Relaxed structures from a DFT study of the aqueous cleavage of the Si-N bond of Si(OSiH3)3-NHSiH3 (a cluster model of silicon oxynitride) by F⁻; 3 further explicit waters

They can include metastable forms and fragments. Learned potentials proposed many of the starting structures.

The reactants' complex (1 F, 19 H, 1 N, 6 O and 5 Si atoms, charge -1, singlet), relaxed in B3LYP-D4 in a continuum of water:
32
pbc="F F F"
Si 0.061 -2.95 -0.457
O 0.612 -1.442 -0.057
Si 0.046 -0.084 0.669
O 1.359 0.877 0.851
Si 2.953 0.701 1.272
O -0.577 -0.478 2.115
Si -0.523 -0.373 3.757
N -1.167 0.673 -0.225
Si -2.805 0.975 0.23
F -0.151 1.314 -2.802
O 1.115 3.064 -1.271
O -1.937 -0.472 -3.523
O 1.885 -0.348 -2.667
H -1.15 -2.829 -1.305
H -0.268 -3.706 0.775
H 1.139 -3.631 -1.204
H 3.466 2.042 1.623
H 3.715 0.145 0.131
H 3.059 -0.212 2.436
H 0.504 0.618 4.161
H -1.855 0.05 4.245
H -0.182 -1.703 4.314
H -0.9 0.943 -1.186
H -3.594 -0.275 0.398
H -3.428 1.789 -0.841
H -2.885 1.715 1.516
H 1.189 2.536 -0.459
H 0.643 2.455 -1.895
H -1.261 0.208 -3.262
H -1.937 -1.104 -2.789
H 1.118 0.279 -2.74
H 1.755 -0.777 -1.807

The products' complex (1 F, 19 H, 1 N, 6 O and 5 Si atoms, charge -1, singlet), relaxed in B3LYP-D4 in a continuum of water:
32
pbc="F F F"
Si -1.009 -0.788 -3.003
O -1.45 -0.637 -1.446
Si -0.598 -0.611 0.091
O -1.526 -1.876 0.68
Si -2.741 -2.721 -0.038
O -1.112 0.954 0.412
Si -2.159 1.915 -0.416
N 1.994 1.852 1.414
Si 1.673 2.887 0.055
F 0.217 -0.57 1.659
O 2.138 -2.153 2.672
O 0.856 -0.9 -0.671
O 3.344 -0.538 0.676
H -2.235 -0.681 -3.84
H -0.07 0.28 -3.44
H -0.377 -2.102 -3.297
H -3.913 -1.871 -0.36
H -3.174 -3.742 0.951
H -2.3 -3.434 -1.262
H -3.498 1.293 -0.563
H -2.317 3.154 0.387
H -1.648 2.299 -1.755
H 2.405 2.305 2.231
H 0.487 3.774 0.205
H 1.47 2.06 -1.156
H 2.869 3.747 -0.124
H 2.276 -1.904 3.598
H 1.359 -1.629 2.38
H 1.224 1.248 1.716
H 1.679 -0.843 -0.143
H 3.006 0.353 0.952
H 3.129 -1.12 1.435

An intermediate (1 F, 19 H, 1 N, 6 O and 5 Si atoms, charge -1, singlet), relaxed in B3LYP-D4 in a continuum of water:
32
pbc="F F F"
Si -2.342 0.778 1.411
O -0.924 0.646 0.614
Si 0.234 -0.5 0.19
O 0.807 -1.5 1.41
Si 2.077 -1.312 2.436
O 1.529 0.683 0.51
Si 1.437 2.252 0.939
N 0.792 -0.574 -1.47
Si 2.328 0.053 -1.982
F -2.068 -3.103 1.496
O -2.865 -0.934 -2.08
O -1.024 -1.751 -0.143
O -1.159 1.133 -2.754
H -2.601 2.22 1.646
H -2.285 0.081 2.722
H -3.475 0.218 0.631
H 2.07 -2.506 3.321
H 3.381 -1.275 1.732
H 1.949 -0.11 3.297
H 2.827 2.776 1.033
H 0.795 2.456 2.264
H 0.711 3.086 -0.057
H 0.437 -1.351 -2.029
H 2.514 -0.431 -3.38
H 3.5 -0.426 -1.208
H 2.367 1.535 -2.038
H -2.376 -0.123 -2.36
H -3.629 -0.604 -1.584
H -1.591 -2.482 0.773
H -1.689 -1.499 -0.824
H -1.29 1.927 -2.214
H -0.434 0.638 -2.3

An intermediate (1 F, 19 H, 1 N, 6 O and 5 Si atoms, charge -1, singlet), relaxed in B3LYP-D4 in a continuum of water:
32
pbc="F F F"
Si 1.026 -2.26 -1.357
O 0.185 -1.152 -0.462
Si 0.49 0.476 -0.186
O 0.138 1.56 -1.404
Si 1.105 2.216 -2.568
O 2.151 0.373 -0.644
Si 3.589 0.432 0.12
N -1.525 0.594 0.212
Si -2.573 -0.426 -0.816
F -1.11 0.299 3.001
O -0.663 -2.204 2.243
O -3.698 0.578 3.242
O 0.802 0.962 1.361
H 2.306 -2.631 -0.709
H 0.165 -3.464 -1.439
H 1.287 -1.752 -2.725
H 1.656 1.184 -3.478
H 0.237 3.124 -3.358
H 2.214 3.014 -1.991
H 4.649 0.116 -0.871
H 3.677 -0.557 1.227
H 3.865 1.781 0.68
H -4.064 -0.126 2.686
H -3.93 0.172 -0.822
H -2.636 -1.779 -0.233
H -2.047 -0.443 -2.195
H -0.397 -2.021 1.325
H -1.66 0.373 1.213
H -2.712 0.466 3.17
H -0.847 -1.303 2.609
H -1.778 1.583 0.124
H 0.096 0.814 2.045

An intermediate (1 F, 19 H, 1 N, 6 O and 5 Si atoms, charge -1, singlet), relaxed in B3LYP-D4 in a continuum of water:
32
pbc="F F F"
Si -2.169 1.999 -0.314
O -0.572 1.687 -0.258
Si 0.352 0.195 -0.371
O -1.128 -0.759 -0.403
Si -1.752 -1.831 0.644
O 0.519 0.028 1.377
Si 0.261 1.14 2.544
N 0.142 0.216 -2.384
Si -0.966 -1.02 -3.067
F 1.295 -1.212 -0.621
O 2.309 -1.819 2.209
O 1.83 1.131 -0.577
O 3.888 0.291 0.993
H -2.742 1.726 -1.661
H -2.354 3.45 -0.037
H -2.98 1.254 0.682
H -2.928 -2.47 -0.009
H -0.796 -2.912 1.008
H -2.23 -1.209 1.908
H 1.025 2.396 2.32
H 0.724 0.548 3.828
H -1.172 1.498 2.706
H -0.145 1.158 -2.67
H -0.733 -0.996 -4.538
H -2.371 -0.651 -2.833
H -0.612 -2.366 -2.584
H 1.597 -1.225 1.856
H 2.327 -2.569 1.597
H 1.084 0.105 -2.773
H 1.654 2.074 -0.456
H 3.499 -0.472 1.464
H 3.142 0.614 0.422

A reactant or product on its own (13 H, 1 N, 3 O and 5 Si atoms, singlet), relaxed in B3LYP-D4 in a continuum of water:
22
pbc="F F F"
Si -1.515 -2.627 -0.269
N -1.395 -1.097 0.542
Si -0.47 0.241 0.056
O 0.039 -0.096 -1.452
Si 1.338 -0.16 -2.464
O 0.831 0.514 1.007
Si 1.923 -0.288 1.95
O -1.337 1.615 0.076
Si -1.2 3.212 0.478
H -2.203 -3.566 0.648
H -2.288 -2.54 -1.535
H -0.168 -3.153 -0.604
H -1.94 -1.002 1.4
H 2.587 -0.25 -1.671
H 1.365 1.059 -3.306
H 1.194 -1.359 -3.321
H 3.128 0.563 2.068
H 1.342 -0.527 3.292
H 2.277 -1.586 1.326
H -1.02 3.349 1.943
H -0.039 3.812 -0.222
H -2.448 3.885 0.057
